Relaxed point defects in Ag4Cd3Zn (P4/mmm)

Each is one defect in a periodic cell, named by the atoms that it adds and removes. Nearby atoms may have rearranged, and its site needn't be the most stable one. Unless it was free, the lattice is the bulk crystal's, which may come from another functional.

One Ag vacancy (Ag35Cd27Zn9), relaxed in r2SCAN:
71
Lattice="9.3854 0 0 0 9.3854 0 0 0 14.6326" pbc="T T T"
Cd 4.693 1.562 0.038
Cd 1.562 4.693 0.038
Cd 7.823 4.693 0.038
Cd 4.693 7.823 0.038
Cd 4.693 4.693 0.055
Ag 3.098 3.098 1.941
Ag 6.287 3.098 1.941
Ag 3.098 6.287 1.941
Ag 6.287 6.287 1.941
Ag 0 0 1.955
Ag 3.083 0 1.961
Ag 6.302 0 1.961
Ag 0 3.083 1.961
Ag 0 6.302 1.961
Cd 4.693 1.589 3.823
Cd 1.589 4.693 3.823
Cd 4.693 4.693 3.838
Cd 7.796 4.693 3.823
Cd 4.693 7.796 3.823
Cd 1.511 1.511 3.95
Cd 7.874 1.511 3.95
Cd 1.511 7.874 3.95
Cd 7.874 7.874 3.95
Ag 3.21 0 5.739
Ag 6.176 0 5.739
Ag 0 3.21 5.739
Ag 0 6.176 5.739
Ag 3.122 3.122 5.794
Ag 6.263 3.122 5.794
Ag 3.122 6.263 5.794
Ag 6.263 6.263 5.794
Zn 1.39 1.39 7.096
Zn 7.996 1.39 7.096
Zn 1.39 7.996 7.096
Zn 7.996 7.996 7.096
Zn 4.693 1.559 7.352
Zn 1.559 4.693 7.352
Zn 4.693 4.693 7.402
Zn 7.826 4.693 7.352
Zn 4.693 7.826 7.352
Ag 3.033 0 8.827
Ag 6.352 0 8.827
Ag 0 3.033 8.827
Ag 3.046 3.046 8.831
Ag 6.339 3.046 8.831
Ag 3.046 6.339 8.831
Ag 6.339 6.339 8.831
Ag 0 6.352 8.827
Ag 0 0 8.951
Cd 4.693 1.558 10.741
Cd 1.558 4.693 10.741
Cd 4.693 4.693 10.687
Cd 7.828 4.693 10.741
Cd 4.693 7.828 10.741
Cd 1.575 1.575 10.846
Cd 7.81 1.575 10.846
Cd 1.575 7.81 10.846
Cd 7.81 7.81 10.846
Ag 0 0 12.719
Ag 3.17 0 12.717
Ag 6.216 0 12.717
Ag 0 3.17 12.717
Ag 3.16 3.16 12.709
Ag 6.225 3.16 12.709
Ag 0 6.216 12.717
Ag 3.16 6.225 12.709
Ag 6.225 6.225 12.709
Cd 1.564 1.564 14.618
Cd 7.821 1.564 14.618
Cd 1.564 7.821 14.618
Cd 7.821 7.821 14.618

One Cd vacancy (Ag36Cd26Zn9), relaxed in r2SCAN:
71
Lattice="9.3854 0 0 0 9.3854 0 0 0 14.6326" pbc="T T T"
Cd 4.697 4.697 0.013
Cd 7.822 1.575 0.062
Cd 7.83 4.692 0.078
Cd 1.575 7.822 0.062
Cd 4.692 7.83 0.078
Cd 7.824 7.824 0.093
Ag 0.048 0.048 1.948
Ag 3.121 0.078 1.984
Ag 6.228 0.058 1.977
Ag 0.078 3.121 1.984
Ag 3.117 3.117 1.963
Ag 6.208 3.116 1.998
Ag 0.058 6.228 1.977
Ag 3.116 6.208 1.998
Ag 6.227 6.227 1.964
Cd 7.87 1.546 3.843
Cd 7.837 4.712 3.828
Cd 4.712 7.837 3.828
Cd 7.834 7.834 3.84
Cd 1.546 7.87 3.843
Ag 1.599 1.599 3.97
Cd 4.571 1.641 3.992
Cd 1.641 4.571 3.992
Cd 4.646 4.646 3.957
Ag 6.335 3.131 5.742
Ag 3.131 6.335 5.742
Ag 0.02 0.02 5.819
Ag 6.254 0.01 5.789
Ag 9.304 3.13 5.763
Ag 0.01 6.254 5.789
Ag 6.261 6.261 5.796
Ag 3.13 9.304 5.763
Zn 1.773 1.773 7.05
Zn 4.543 1.729 7.125
Zn 1.729 4.543 7.125
Zn 4.536 4.536 7.123
Zn 7.813 1.572 7.366
Zn 7.823 4.689 7.364
Zn 1.572 7.813 7.366
Zn 4.689 7.823 7.364
Zn 7.832 7.832 7.41
Ag 0.089 0.089 8.845
Ag 3.12 0.105 8.836
Ag 0.105 3.12 8.836
Ag 6.167 3.136 8.848
Ag 3.136 6.167 8.848
Ag 6.19 6.19 8.844
Ag 6.181 0.076 8.85
Ag 0.076 6.181 8.85
Ag 3.13 3.13 8.965
Cd 7.824 7.824 10.71
Cd 7.825 1.573 10.76
Cd 7.824 4.694 10.76
Cd 1.573 7.825 10.76
Cd 4.694 7.824 10.76
Cd 1.557 1.557 10.871
Cd 4.709 1.556 10.864
Cd 1.556 4.709 10.864
Cd 4.712 4.712 10.862
Ag 3.138 3.138 12.736
Ag 6.305 3.14 12.736
Ag 9.342 3.137 12.739
Ag 3.14 6.305 12.736
Ag 6.292 6.292 12.743
Ag 9.352 6.294 12.731
Ag 3.137 9.342 12.739
Ag 6.294 9.352 12.731
Ag 9.352 9.352 12.734
Cd 1.568 1.568 14.624
Cd 4.702 1.569 14.631
Cd 1.569 4.702 14.631

One Zn vacancy (Ag36Cd27Zn8), relaxed in r2SCAN:
71
Lattice="9.3854 0 0 0 9.3854 0 0 0 14.6326" pbc="T T T"
Cd 1.564 1.564 0
Cd 4.712 1.564 0
Cd 7.802 1.564 0
Cd 1.564 4.712 0
Cd 4.706 4.706 0
Cd 7.807 4.706 0
Cd 1.564 7.802 0
Cd 4.706 7.807 0
Cd 7.807 7.807 0
Ag 6.257 0.004 1.947
Ag 3.137 3.137 1.901
Ag 6.257 3.125 1.947
Ag 9.377 3.137 1.901
Ag 0.004 6.257 1.947
Ag 3.125 6.257 1.947
Ag 6.257 6.257 1.934
Ag 3.137 9.377 1.901
Ag 9.377 9.377 1.901
Cd 1.564 1.564 3.804
Cd 4.683 4.683 3.848
Cd 7.831 4.683 3.848
Cd 4.683 7.831 3.848
Cd 7.831 7.831 3.848
Cd 4.664 1.564 3.863
Cd 7.85 1.564 3.863
Cd 1.564 4.664 3.863
Cd 1.564 7.85 3.863
Ag 6.257 3.145 5.744
Ag 3.145 6.257 5.744
Ag 9.369 6.257 5.744
Ag 6.257 9.369 5.744
Ag 0.08 0.08 5.824
Ag 3.048 0.08 5.824
Ag 0.08 3.048 5.824
Ag 3.048 3.048 5.824
Ag 6.257 6.257 5.784
Zn 4.728 1.564 7.316
Zn 7.786 1.564 7.316
Zn 4.648 4.648 7.316
Zn 7.866 4.648 7.316
Zn 1.564 4.728 7.316
Zn 1.564 7.786 7.316
Zn 4.648 7.866 7.316
Zn 7.866 7.866 7.316
Ag 0.08 0.08 8.808
Ag 3.048 0.08 8.808
Ag 0.08 3.048 8.808
Ag 3.048 3.048 8.808
Ag 6.257 6.257 8.849
Ag 6.257 3.145 8.889
Ag 3.145 6.257 8.889
Ag 9.369 6.257 8.889
Ag 6.257 9.369 8.889
Cd 1.564 1.564 10.829
Cd 4.664 1.564 10.77
Cd 7.85 1.564 10.77
Cd 1.564 4.664 10.77
Cd 4.683 4.683 10.785
Cd 7.831 4.683 10.785
Cd 4.683 7.831 10.785
Cd 7.831 7.831 10.785
Cd 1.564 7.85 10.77
Ag 6.257 0.004 12.686
Ag 3.137 3.137 12.731
Ag 6.257 3.125 12.686
Ag 9.377 3.137 12.731
Ag 0.004 6.257 12.686
Ag 3.125 6.257 12.686
Ag 6.257 6.257 12.698
Ag 3.137 9.377 12.731
Ag 9.377 9.377 12.731
